Relaxed structures: C2/m Ni3Sn4(001) on Fm-3m Ag(100)

1 cell of Ni3Sn4(001) on 3 of Ag(100), with [010] along [001]; the film is strained by +1.0% and +0.9% in the plane and −0.7% along its normal. The learned potential PET-MAD placed the film on the substrate, for up to three pairs of terminations. DFT then relaxed up to 6 Å on each side of the interface, with the rest of the substrate held and the rest of the film rigid, and the same atoms of each slab alone.

The interface (18 Ag, 9 Ni and 12 Sn atoms), relaxed in r2SCAN+rVV10:
39
Lattice="2.8869 2.8869 0 -5.7737 2.8869 0 0 0 38.4" pbc="T T F"
Ag -1.446 1.445 6.651
Ag 1.441 1.445 6.651
Ag -1.446 4.332 6.651
Ag -2.889 2.887 8.659
Ag -0.002 2.887 8.659
Ag 2.885 2.887 8.659
Ag -1.443 1.445 10.705
Ag 1.444 1.445 10.705
Ag -1.443 4.332 10.705
Ag -0.001 0.003 12.734
Ag -2.883 2.884 12.747
Ag -0.006 2.893 12.766
Ag -1.439 1.438 14.771
Ag -4.32 4.319 14.775
Ag -1.47 4.357 14.796
Ag 0.027 2.86 16.731
Ag -2.904 2.901 16.805
Ag -0.025 0.026 16.96
Ni -1.51 1.512 18.744
Sn -1.276 4.165 18.848
Sn 1.091 1.8 19.252
Ni -3.046 3.049 20.337
Sn -1.351 1.356 21.243
Sn -1.931 4.822 21.867
Ni 1.204 1.686 21.951
Ni -0.518 0.513 23.594
Sn -0.297 3.181 23.704
Sn -3.742 3.746 24.33
Ni -2.076 2.092 25.27
Sn -0.41 0.443 26.209
Sn -0.967 3.893 26.832
Ni -3.632 3.674 26.942
Ni -2.469 5.393 28.568
Sn 0.673 2.248 28.736
Sn -2.797 2.836 29.244
Ni -1.104 1.139 30.279
Sn -2.347 5.265 31.31
Ni -2.657 2.69 31.679
Sn -0.099 3.023 31.755

The strained slab of C2/m Ni3Sn4(001) alone (9 Ni and 12 Sn atoms), relaxed in r2SCAN+rVV10:
21
Lattice="2.8869 2.8869 0 -5.7737 2.8869 0 0 0 26.88" pbc="T T F"
Ni -1.516 1.52 7.025
Sn -1.178 4.067 6.964
Sn 1.066 1.817 7.402
Ni -3.053 3.053 8.438
Sn -1.365 1.364 9.454
Sn -1.944 4.831 9.97
Ni 1.203 1.685 10.116
Ni -0.528 0.524 11.764
Sn -0.307 3.191 11.874
Sn -3.753 3.756 12.5
Ni -2.087 2.103 13.441
Sn -0.42 0.453 14.379
Sn -0.978 3.903 15.003
Ni -3.643 3.684 15.113
Ni -2.479 5.404 16.738
Sn 0.663 2.258 16.906
Sn -2.808 2.846 17.414
Ni -1.114 1.15 18.449
Sn -2.357 5.276 19.48
Ni -2.667 2.7 19.849
Sn -0.11 3.033 19.925
